Relaxed structures from a DFT study of Ruddlesden-Popper Sr2TiO4 with 1 K for Sr and 1 Ta for Ti in 4 formula units; lowest arrangement found, stress-free

They can include metastable forms, forms that only their symmetry keeps from distorting, and reference structures, such as a clean host or a free molecule. Many lattices were held, and may come from another functional. Learned potentials proposed many of the starting structures, and made any amorphous part.

A crystal, started in the Ruddlesden–Popper n = 1 structure (KSr7TaTi3O16), relaxed in PBEsol with the lattice free:
{"group": "Pmm2", "cell": {"a": 5.516, "b": 5.523, "c": 12.585}, "sites": [["K", "1a", 0, 0, 0.6518], ["O", "1a", 0, 0, 0.1602], ["O", "1a", 0, 0, 0.8508], ["O", "1b", 0, 0.5, 0.3407], ["O", "1b", 0, 0.5, 0.6531], ["O", "1c", 0.5, 0, 0.3393], ["O", "1c", 0.5, 0, 0.6577], ["O", "1d", 0.5, 0.5, 0.1582], ["O", "1d", 0.5, 0.5, 0.841], ["O", "4i", 0.2513, 0.2511, 0.0015], ["O", "4i", 0.2528, 0.255, 0.4958], ["Sr", "1a", 0, 0, 0.352], ["Sr", "1b", 0, 0.5, 0.1453], ["Sr", "1b", 0, 0.5, 0.8557], ["Sr", "1c", 0.5, 0, 0.1432], ["Sr", "1c", 0.5, 0, 0.8574], ["Sr", "1d", 0.5, 0.5, 0.3508], ["Sr", "1d", 0.5, 0.5, 0.6491], ["Ta", "1c", 0.5, 0, 0.5022], ["Ti", "1a", 0, 0, 0.0001], ["Ti", "1b", 0, 0.5, 0.5032], ["Ti", "1d", 0.5, 0.5, 0.0022]]}

A crystal, started in the Ruddlesden–Popper n = 1 structure (KSr7TaTi3O16), relaxed in r2SCAN+rVV10 with the lattice free:
{"group": "Pmm2", "cell": {"a": 5.518, "b": 5.525, "c": 12.637}, "sites": [["K", "1a", 0, 0, 0.6518], ["O", "1a", 0, 0, 0.1598], ["O", "1a", 0, 0, 0.8508], ["O", "1b", 0, 0.5, 0.3412], ["O", "1b", 0, 0.5, 0.6529], ["O", "1c", 0.5, 0, 0.3401], ["O", "1c", 0.5, 0, 0.6571], ["O", "1d", 0.5, 0.5, 0.1578], ["O", "1d", 0.5, 0.5, 0.8414], ["O", "4i", 0.2513, 0.2511, 0.0014], ["O", "4i", 0.2528, 0.2547, 0.4961], ["Sr", "1a", 0, 0, 0.3518], ["Sr", "1b", 0, 0.5, 0.1454], ["Sr", "1b", 0, 0.5, 0.8551], ["Sr", "1c", 0.5, 0, 0.1435], ["Sr", "1c", 0.5, 0, 0.8568], ["Sr", "1d", 0.5, 0.5, 0.3505], ["Sr", "1d", 0.5, 0.5, 0.6494], ["Ta", "1c", 0.5, 0, 0.5025], ["Ti", "1a", 0, 0, 0.9998], ["Ti", "1b", 0, 0.5, 0.5035], ["Ti", "1d", 0.5, 0.5, 0.0021]]}

A crystal, started in the Ruddlesden–Popper n = 1 structure (KSr7TaTi3O16), relaxed in LDA with the lattice free:
{"group": "Pmm2", "cell": {"a": 5.462, "b": 5.47, "c": 12.457}, "sites": [["K", "1a", 0, 0, 0.6515], ["O", "1a", 0, 0, 0.1604], ["O", "1a", 0, 0, 0.8498], ["O", "1b", 0, 0.5, 0.3405], ["O", "1b", 0, 0.5, 0.6541], ["O", "1c", 0.5, 0, 0.3388], ["O", "1c", 0.5, 0, 0.6587], ["O", "1d", 0.5, 0.5, 0.1585], ["O", "1d", 0.5, 0.5, 0.841], ["O", "4i", 0.2512, 0.251, 0.0014], ["O", "4i", 0.2523, 0.2554, 0.4959], ["Sr", "1a", 0, 0, 0.352], ["Sr", "1b", 0, 0.5, 0.1451], ["Sr", "1b", 0, 0.5, 0.8554], ["Sr", "1c", 0.5, 0, 0.1431], ["Sr", "1c", 0.5, 0, 0.8573], ["Sr", "1d", 0.5, 0.5, 0.3507], ["Sr", "1d", 0.5, 0.5, 0.6493], ["Ta", "1c", 0.5, 0, 0.5025], ["Ti", "1a", 0, 0, 0], ["Ti", "1b", 0, 0.5, 0.5033], ["Ti", "1d", 0.5, 0.5, 0.0019]]}
